Relaxed crystal structures

Sc3AlSi2 (Immm), relaxed in r2SCAN+rVV10:
{"group": "Immm", "cell": {"a": 3.861, "b": 4.063, "c": 14.259}, "sites": [["Sc", "2a", 0, 0, 0], ["Sc", "4j", 0.5, 0, 0.1744], ["Al", "2c", 0.5, 0.5, 0], ["Si", "4j", 0.5, 0, 0.3674]]}

Sc3AlSi2 (Cmcm), relaxed in r2SCAN+rVV10:
{"group": "Cmcm", "cell": {"a": 4.007, "b": 10.053, "c": 11.274}, "sites": [["Sc", "4c", 0, 0.1293, 0.25], ["Sc", "8f", 0, 0.8561, 0.0742], ["Al", "4c", 0, 0.4106, 0.25], ["Si", "8f", 0, 0.575, 0.0838]]}

Sc3Mg2Tc (Cmmm), relaxed in r2SCAN+rVV10:
{"group": "Cmmm", "cell": {"a": 4.757, "b": 14.097, "c": 7.514}, "sites": [["Sc", "4k", 0, 0, 0.2846], ["Sc", "8n", 0, 0.3247, 0.294], ["Mg", "2b", 0.5, 0, 0], ["Mg", "2c", 0.5, 0, 0.5], ["Mg", "4i", 0, 0.1647, 0], ["Tc", "4j", 0, 0.1608, 0.5]]}

Sc3Mg2Tc (P-3m1), relaxed in r2SCAN+rVV10:
{"group": "P-3m1", "cell": {"a": 4.765, "c": 6.149}, "sites": [["Tc", "1a", 0, 0, 0], ["Sc", "1b", 0, 0, 0.5], ["Sc", "2d", "1/3", "2/3", 0.1381], ["Mg", "2d", "1/3", "2/3", 0.6645]]}

CaScBi (I4/mmm), relaxed in PBEsol:
{"group": "I4/mmm", "cell": {"a": 4.526, "c": 16.389}, "sites": [["Ca", "4e", 0, 0, 0.1702], ["Sc", "4c", 0, 0.5, 0], ["Bi", "4e", 0, 0, 0.3699]]}

Sc2RuZn3 (R-3m), relaxed in r2SCAN+rVV10:
{"group": "R-3m", "cell": {"a": 5.055, "c": 13.027}, "sites": [["Sc", "6c", 0, 0, 0.3732], ["Ru", "3a", 0, 0, 0], ["Zn", "9d", 0.5, 0, 0.5]]}
